Relaxed surfaces of BaZnBi2 (I4/mmm)

Miller indices refer to the conventional cell with roughly a = 4.7 Å, c = 24.3 Å. A slab's termination, or an adsorbate's site, needn't be the most stable one. Unless it was free, the lattice is the bulk crystal's, which may come from another functional.

A (001) slab (4 Ba, 8 Bi and 4 Zn atoms), relaxed in RPBE with the first 8 atoms held:
16
Lattice="4.7311 0 0 0 9.4622 0 0 0 28.0856" pbc="T T F"
Zn 2.366 0 11.116
Zn 0 2.366 11.116
Zn 2.366 4.731 11.116
Zn 0 7.097 11.116
Bi 0 0 12.829
Bi 0 4.731 12.829
Ba 2.366 2.366 14.332
Ba 2.366 7.097 14.332
Ba 0 9.454 8.605
Bi 2.366 2.475 9.408
Bi 2.366 6.977 9.396
Bi 0 1.717 17.078
Bi 2.366 4.915 17.164
Bi 2.366 9.12 17.396
Bi 0 5.546 19.047
Ba 2.366 2.514 19.592

A (001) slab (4 Ba, 8 Bi and 4 Zn atoms), relaxed in RPBE with the first 9 atoms held:
16
Lattice="4.7311 0 0 0 9.4622 0 0 0 28.0856" pbc="T T F"
Ba 2.366 2.514 7.243
Bi 0 5.546 7.789
Bi 2.366 9.12 9.44
Bi 2.366 4.915 9.672
Bi 0 1.717 9.758
Ba 2.366 2.366 12.504
Ba 2.366 7.097 12.504
Bi 0 0 14.007
Bi 0 4.731 14.007
Zn 2.366 4.743 15.714
Zn 2.366 9.449 15.723
Zn 0 2.42 15.757
Zn 0 7.046 15.757
Bi 2.366 2.485 17.443
Bi 2.366 6.969 17.465
Ba 0 9.458 18.221

A (001) slab with H added as an adsorbate (8 Ba, 16 Bi, 1 H and 8 Zn atoms), relaxed in RPBE with the first 22 atoms held:
33
Lattice="9.4622 0 0 0 9.4622 0 0 0 28.0856" pbc="T T F"
Ba 0 9.454 7.355
Ba 4.731 9.454 7.355
Bi 2.366 6.977 8.146
Bi 7.097 6.977 8.146
Bi 2.366 2.475 8.158
Bi 7.097 2.475 8.158
Zn 2.366 0 9.866
Zn 7.097 0 9.866
Zn 0 2.366 9.866
Zn 4.731 2.366 9.866
Zn 2.366 4.731 9.866
Zn 7.097 4.731 9.866
Zn 0 7.097 9.866
Zn 4.731 7.097 9.866
Bi 0 0 11.579
Bi 4.731 0 11.579
Bi 0 4.731 11.579
Bi 4.731 4.731 11.579
Ba 2.366 2.366 13.082
Ba 7.097 2.366 13.082
Ba 2.366 7.097 13.082
Ba 7.097 7.097 13.082
Bi 0.002 1.842 15.806
Bi 4.732 1.772 15.785
Bi 2.431 4.93 16.01
Bi 7.036 4.932 16.011
Bi 2.34 9.214 16.1
Bi 7.125 9.215 16.098
Bi 0.003 5.757 17.739
Bi 4.733 5.538 18
Ba 2.381 2.48 18.381
Ba 7.085 2.479 18.38
H 0.002 4.03 18.719

A (001) slab with H added as an adsorbate (8 Ba, 16 Bi, 1 H and 8 Zn atoms), relaxed in RPBE with the first 18 atoms held:
33
Lattice="9.4622 0 0 0 9.4622 0 0 0 28.0856" pbc="T T F"
Ba 2.366 2.514 7.243
Ba 7.097 2.514 7.243
Bi 0 5.546 7.789
Bi 4.731 5.546 7.789
Bi 2.366 9.12 9.44
Bi 7.097 9.12 9.44
Bi 2.366 4.915 9.672
Bi 7.097 4.915 9.672
Bi 0 1.717 9.758
Bi 4.731 1.717 9.758
Ba 2.366 2.366 12.504
Ba 7.097 2.366 12.504
Ba 2.366 7.097 12.504
Ba 7.097 7.097 12.504
Bi 0 0 14.007
Bi 4.731 0 14.007
Bi 0 4.731 14.007
Bi 4.731 4.731 14.007
Zn 7.096 4.745 15.629
Zn 0.031 2.357 15.775
Zn 4.692 2.357 15.775
Zn 2.365 4.748 15.8
Zn 0.031 7.113 15.775
Zn 4.692 7.113 15.775
Zn 2.363 9.456 15.849
Zn 7.094 9.454 15.752
Bi 7.091 2.533 17.368
Bi 7.092 6.933 17.386
Bi 2.36 2.437 17.502
Bi 2.36 7.034 17.521
Ba 4.957 0.006 18.594
Ba 9.228 0.006 18.595
H 7.092 0.003 19.927

A (001) slab with H added as an adsorbate (8 Ba, 16 Bi, 1 H and 8 Zn atoms), relaxed in RPBE with the first 22 atoms held:
33
Lattice="9.4622 0 0 0 9.4622 0 0 0 28.0856" pbc="T T F"
Ba 0 9.454 7.355
Ba 4.731 9.454 7.355
Bi 2.366 6.977 8.146
Bi 7.097 6.977 8.146
Bi 2.366 2.475 8.158
Bi 7.097 2.475 8.158
Zn 2.366 0 9.866
Zn 7.097 0 9.866
Zn 0 2.366 9.866
Zn 4.731 2.366 9.866
Zn 2.366 4.731 9.866
Zn 7.097 4.731 9.866
Zn 0 7.097 9.866
Zn 4.731 7.097 9.866
Bi 0 0 11.579
Bi 4.731 0 11.579
Bi 0 4.731 11.579
Bi 4.731 4.731 11.579
Ba 2.366 2.366 13.082
Ba 7.097 2.366 13.082
Ba 2.366 7.097 13.082
Ba 7.097 7.097 13.082
Bi 0 1.756 15.758
Bi 4.731 1.897 15.827
Bi 2.191 4.939 16.021
Bi 7.271 4.939 16.021
Bi 2.421 9.225 16.062
Bi 7.041 9.225 16.062
Bi 4.731 5.235 17.801
Bi 0 5.475 18.121
H 4.731 7.045 18.136
Ba 2.256 2.397 18.376
Ba 7.206 2.397 18.376

A (001) slab with H added as an adsorbate (8 Ba, 16 Bi, 1 H and 8 Zn atoms), relaxed in RPBE with the first 22 atoms held:
33
Lattice="9.4622 0 0 0 9.4622 0 0 0 28.0856" pbc="T T F"
Ba 0 9.454 7.355
Ba 4.731 9.454 7.355
Bi 2.366 6.977 8.146
Bi 7.097 6.977 8.146
Bi 2.366 2.475 8.158
Bi 7.097 2.475 8.158
Zn 2.366 0 9.866
Zn 7.097 0 9.866
Zn 0 2.366 9.866
Zn 4.731 2.366 9.866
Zn 2.366 4.731 9.866
Zn 7.097 4.731 9.866
Zn 0 7.097 9.866
Zn 4.731 7.097 9.866
Bi 0 0 11.579
Bi 4.731 0 11.579
Bi 0 4.731 11.579
Bi 4.731 4.731 11.579
Ba 2.366 2.366 13.082
Ba 7.097 2.366 13.082
Ba 2.366 7.097 13.082
Ba 7.097 7.097 13.082
Bi 0 2.062 15.812
Bi 4.731 2.096 16.005
Bi 2.371 4.885 15.983
Bi 7.101 4.884 15.987
Bi 2.372 9.398 16.071
Bi 7.087 9.398 16.066
Bi 0.007 6.848 16.403
Bi 4.74 6.844 16.387
Ba 7.335 2.449 18.584
Ba 2.126 2.459 18.584
H 0 2.468 19.935

A (001) slab (8 Ba, 16 Bi and 8 Zn atoms), relaxed in RPBE with the first 22 atoms held:
32
Lattice="9.4622 0 0 0 9.4622 0 0 0 28.0856" pbc="T T F"
Ba 0 9.454 7.355
Ba 4.731 9.454 7.355
Bi 2.366 6.977 8.146
Bi 7.097 6.977 8.146
Bi 2.366 2.475 8.158
Bi 7.097 2.475 8.158
Zn 2.366 0 9.866
Zn 7.097 0 9.866
Zn 0 2.366 9.866
Zn 4.731 2.366 9.866
Zn 2.366 4.731 9.866
Zn 7.097 4.731 9.866
Zn 0 7.097 9.866
Zn 4.731 7.097 9.866
Bi 0 0 11.579
Bi 4.731 0 11.579
Bi 0 4.731 11.579
Bi 4.731 4.731 11.579
Ba 2.366 2.366 13.082
Ba 7.097 2.366 13.082
Ba 2.366 7.097 13.082
Ba 7.097 7.097 13.082
Bi 0.002 1.68 15.839
Bi 4.734 1.679 15.838
Bi 2.367 4.903 15.903
Bi 7.098 4.903 15.903
Bi 2.368 9.086 16.179
Bi 7.1 9.086 16.179
Bi 0.001 5.558 17.769
Bi 4.732 5.558 17.77
Ba 2.368 2.518 18.342
Ba 7.1 2.518 18.342
